Relaxed structures: Fm-3m NiSi2(111) on Pnma NiSi(011)

8 cells of NiSi2(111) on 3 of NiSi(011), with [1-21] along [01-1]; the film is strained by +0.8% and −1.5% in the plane and +0.4% along its normal. The learned potential PET-MAD placed the film on the substrate, for up to three pairs of terminations. DFT then relaxed up to 6 Å on each side of the interface, with the rest of the substrate held and the rest of the film rigid, and the same atoms of each slab alone.

The interface (92 Ni and 124 Si atoms), relaxed in r2SCAN+rVV10:
216
Lattice="0 6.486 0 -15.3269 0 0 0 0 38.4" pbc="T T F"
Si -14.452 1.439 6.569
Si -9.343 1.439 6.569
Si -4.234 1.439 6.569
Si -13.646 4.678 6.56
Si -8.537 4.678 6.56
Si -3.428 4.678 6.56
Ni -12.773 0.145 7.292
Ni -7.664 0.145 7.292
Ni -2.555 0.145 7.292
Ni -10.219 3.39 7.291
Ni -5.11 3.39 7.291
Ni -0.001 3.39 7.291
Ni -12.841 2.756 7.538
Ni -7.732 2.756 7.538
Ni -2.623 2.756 7.538
Ni -15.257 5.998 7.531
Ni -10.148 5.998 7.531
Ni -5.039 5.998 7.531
Si -11.15 1.446 8.213
Si -6.041 1.446 8.213
Si -0.932 1.446 8.213
Si -11.84 4.692 8.211
Si -6.731 4.692 8.211
Si -1.622 4.692 8.211
Si -14.39 2.918 9.276
Si -9.281 2.918 9.276
Si -4.172 2.918 9.276
Si -13.709 6.159 9.275
Si -8.6 6.159 9.275
Si -3.491 6.159 9.275
Ni -12.72 1.607 10.009
Ni -7.611 1.607 10.009
Ni -2.502 1.607 10.009
Ni -10.27 4.851 10.009
Ni -5.161 4.851 10.009
Ni -0.052 4.851 10.009
Ni -15.3 1.036 10.336
Ni -10.191 1.036 10.336
Ni -5.082 1.036 10.336
Ni -12.798 4.28 10.339
Ni -7.689 4.28 10.339
Ni -2.58 4.28 10.339
Si -11.139 2.966 11.12
Si -6.03 2.966 11.12
Si -0.921 2.966 11.12
Si -11.85 6.21 11.119
Si -6.741 6.21 11.119
Si -1.632 6.21 11.119
Si -13.687 1.331 12.062
Si -8.578 1.331 12.062
Si -3.469 1.331 12.062
Si -14.413 4.574 12.062
Si -9.304 4.574 12.062
Si -4.195 4.574 12.062
Ni -10.259 0.033 12.838
Ni -5.15 0.033 12.838
Ni -0.041 0.033 12.838
Ni -12.731 3.276 12.838
Ni -7.622 3.276 12.838
Ni -2.513 3.276 12.838
Ni -15.286 2.69 13.188
Ni -10.177 2.69 13.188
Ni -5.068 2.69 13.188
Ni -12.813 5.933 13.188
Ni -7.704 5.933 13.188
Ni -2.595 5.933 13.188
Si -11.858 1.392 13.964
Si -6.749 1.392 13.964
Si -1.64 1.392 13.964
Si -11.132 4.635 13.964
Si -6.023 4.635 13.964
Si -0.914 4.635 13.964
Si -13.714 3.013 14.929
Si -8.574 3.032 14.909
Si -3.443 3.017 14.941
Si -14.439 6.26 14.941
Si -9.308 6.275 14.909
Si -4.168 6.256 14.929
Ni -10.268 1.734 15.659
Ni -5.124 1.708 15.698
Ni -12.758 4.951 15.698
Ni -7.614 4.977 15.659
Ni -0.044 1.711 15.761
Ni -2.511 4.954 15.762
Ni -12.838 1.123 16.026
Ni -7.693 1.142 15.989
Ni -10.189 4.385 15.989
Ni -5.044 4.366 16.026
Ni -2.587 1.129 16.07
Ni -15.295 4.372 16.07
Si -11.864 3.065 16.777
Si -6.707 3.073 16.762
Si -11.175 6.316 16.762
Si -6.018 6.308 16.778
Si -1.643 3.07 16.899
Si -0.912 6.313 16.898
Si -9.296 1.411 17.692
Si -8.587 4.654 17.692
Si -4.255 1.413 17.843
Si -13.628 4.656 17.842
Si -14.318 1.462 17.853
Si -3.565 4.705 17.854
Ni -7.633 0.112 18.386
Ni -10.25 3.355 18.386
Ni -2.567 0.123 18.626
Ni -15.316 3.366 18.626
Ni -12.669 0.139 18.655
Ni -5.214 3.382 18.656
Ni -7.739 2.73 18.75
Ni -10.144 5.973 18.75
Ni -12.657 2.77 18.901
Ni -5.226 6.013 18.901
Ni -2.72 2.766 18.957
Ni -15.163 6.009 18.956
Si -0.972 1.441 19.505
Si -1.583 4.684 19.506
Si -10.859 1.485 19.56
Si -6.111 1.507 19.624
Si -7.024 4.728 19.56
Si -11.773 4.75 19.624
Si -4.178 3.02 20.888
Si -13.708 6.263 20.888
Si -8.042 2.757 21.029
Si -9.844 6 21.03
Si -0.129 2.859 21.121
Si -2.431 6.103 21.12
Si -12.01 2.818 21.213
Si -5.876 6.061 21.214
Ni -2.238 1.793 21.726
Ni -0.322 5.036 21.726
Ni -9.994 1.731 21.815
Ni -7.892 4.974 21.815
Ni -6.058 1.755 21.925
Ni -11.828 4.998 21.925
Ni -13.754 1.758 22.112
Ni -4.133 5.002 22.112
Si -8.012 0.676 22.572
Si -0.364 0.684 22.609
Si -9.874 3.919 22.572
Si -2.195 3.927 22.61
Si -11.852 0.66 22.69
Si -4.117 0.766 22.657
Si -6.034 3.903 22.69
Si -13.769 4.009 22.657
Si -9.923 1.747 24.144
Si -2.224 1.768 24.113
Si -7.963 4.99 24.144
Si -0.335 5.011 24.113
Si -6.063 1.765 24.21
Si -11.824 5.008 24.21
Si -13.741 1.757 24.31
Si -4.146 5 24.31
Ni -7.997 0.686 24.941
Ni -9.889 3.929 24.941
Ni -11.8 0.684 25.032
Ni -4.134 0.719 25.003
Ni -0.354 0.668 24.986
Ni -6.087 3.927 25.032
Ni -2.205 3.911 24.986
Ni -13.753 3.962 25.003
Si -11.814 2.878 25.747
Si -6.073 6.121 25.747
Si -7.998 2.859 25.76
Si -4.143 2.876 25.774
Si -0.319 2.858 25.771
Si -13.744 6.119 25.774
Si -9.888 6.102 25.76
Si -2.24 6.101 25.771
Si -11.817 0.706 27.322
Si -7.985 0.706 27.322
Si -4.153 0.706 27.322
Si -0.321 0.706 27.322
Si -13.732 3.949 27.322
Si -9.901 3.949 27.322
Si -6.069 3.949 27.322
Si -2.237 3.949 27.322
Ni -11.817 2.882 28.079
Ni -7.986 2.882 28.079
Ni -4.154 2.882 28.079
Ni -0.322 2.882 28.079
Ni -13.733 6.125 28.079
Ni -9.901 6.125 28.079
Ni -6.07 6.125 28.079
Ni -2.238 6.125 28.079
Si -13.733 1.813 28.881
Si -9.901 1.813 28.881
Si -6.07 1.813 28.881
Si -2.238 1.813 28.881
Si -11.817 5.056 28.881
Si -7.986 5.056 28.881
Si -4.154 5.056 28.881
Si -0.322 5.056 28.881
Si -11.818 2.877 30.443
Si -7.986 2.877 30.443
Si -4.155 2.877 30.443
Si -0.323 2.877 30.443
Si -13.734 6.12 30.443
Si -9.902 6.12 30.443
Si -6.07 6.12 30.443
Si -2.239 6.12 30.443
Ni -13.734 1.81 31.17
Ni -9.902 1.81 31.17
Ni -6.071 1.81 31.17
Ni -2.239 1.81 31.17
Ni -11.818 5.053 31.17
Ni -7.987 5.053 31.17
Ni -4.155 5.053 31.17
Ni -0.323 5.053 31.17
Si -11.818 0.742 31.935
Si -7.986 0.742 31.935
Si -4.154 0.742 31.935
Si -0.323 0.742 31.935
Si -13.734 3.985 31.935
Si -9.902 3.985 31.935
Si -6.07 3.985 31.935
Si -2.239 3.985 31.935

The strained slab of Fm-3m NiSi2(111) alone (32 Ni and 64 Si atoms), relaxed in r2SCAN+rVV10:
96
Lattice="0 6.486 0 -15.3269 0 0 0 0 24" pbc="T T F"
Si -11.816 2.827 6.665
Si -7.985 2.827 6.665
Si -4.153 2.827 6.665
Si -0.321 2.827 6.665
Si -13.732 6.07 6.665
Si -9.9 6.07 6.665
Si -6.069 6.07 6.665
Si -2.237 6.07 6.665
Ni -13.732 1.757 7.379
Ni -9.9 1.757 7.379
Ni -6.069 1.757 7.379
Ni -2.237 1.757 7.379
Ni -11.816 5 7.379
Ni -7.985 5 7.379
Ni -4.153 5 7.379
Ni -0.321 5 7.379
Si -11.816 0.689 8.081
Si -7.985 0.689 8.081
Si -4.153 0.689 8.081
Si -0.321 0.689 8.081
Si -13.732 3.932 8.081
Si -9.9 3.933 8.081
Si -6.069 3.932 8.081
Si -2.237 3.932 8.081
Si -13.731 1.755 9.658
Si -9.899 1.755 9.658
Si -6.068 1.755 9.658
Si -2.236 1.755 9.658
Si -11.815 4.998 9.658
Si -7.984 4.998 9.658
Si -4.152 4.998 9.658
Si -0.32 4.998 9.658
Ni -11.815 0.685 10.444
Ni -7.983 0.685 10.444
Ni -4.152 0.685 10.444
Ni -0.32 0.685 10.444
Ni -13.731 3.928 10.444
Ni -9.899 3.928 10.444
Ni -6.067 3.928 10.444
Ni -2.236 3.928 10.444
Si -11.815 2.861 11.221
Si -7.983 2.861 11.221
Si -4.151 2.861 11.221
Si -0.32 2.861 11.221
Si -13.731 6.104 11.221
Si -9.899 6.104 11.221
Si -6.067 6.105 11.221
Si -2.236 6.104 11.221
Si -11.813 0.694 12.776
Si -7.982 0.694 12.776
Si -4.15 0.694 12.776
Si -0.318 0.694 12.776
Si -13.729 3.937 12.776
Si -9.898 3.937 12.776
Si -6.066 3.937 12.776
Si -2.234 3.937 12.776
Ni -11.814 2.87 13.533
Ni -7.982 2.87 13.533
Ni -4.151 2.87 13.533
Ni -0.319 2.87 13.533
Ni -13.73 6.113 13.533
Ni -9.898 6.113 13.533
Ni -6.066 6.113 13.533
Ni -2.235 6.113 13.533
Si -13.73 1.801 14.336
Si -9.898 1.801 14.336
Si -6.066 1.801 14.336
Si -2.235 1.801 14.336
Si -11.814 5.044 14.336
Si -7.982 5.044 14.336
Si -4.151 5.044 14.336
Si -0.319 5.044 14.336
Si -11.815 2.865 15.897
Si -7.983 2.865 15.897
Si -4.151 2.865 15.897
Si -0.32 2.865 15.897
Si -13.731 6.108 15.897
Si -9.899 6.108 15.897
Si -6.067 6.108 15.897
Si -2.235 6.108 15.897
Ni -13.731 1.799 16.624
Ni -9.899 1.799 16.624
Ni -6.067 1.799 16.624
Ni -2.236 1.799 16.624
Ni -11.815 5.042 16.624
Ni -7.983 5.042 16.624
Ni -4.152 5.042 16.624
Ni -0.32 5.042 16.624
Si -11.815 0.731 17.389
Si -7.983 0.731 17.389
Si -4.151 0.731 17.389
Si -0.319 0.731 17.389
Si -13.73 3.974 17.389
Si -9.899 3.974 17.389
Si -6.067 3.974 17.389
Si -2.235 3.974 17.389
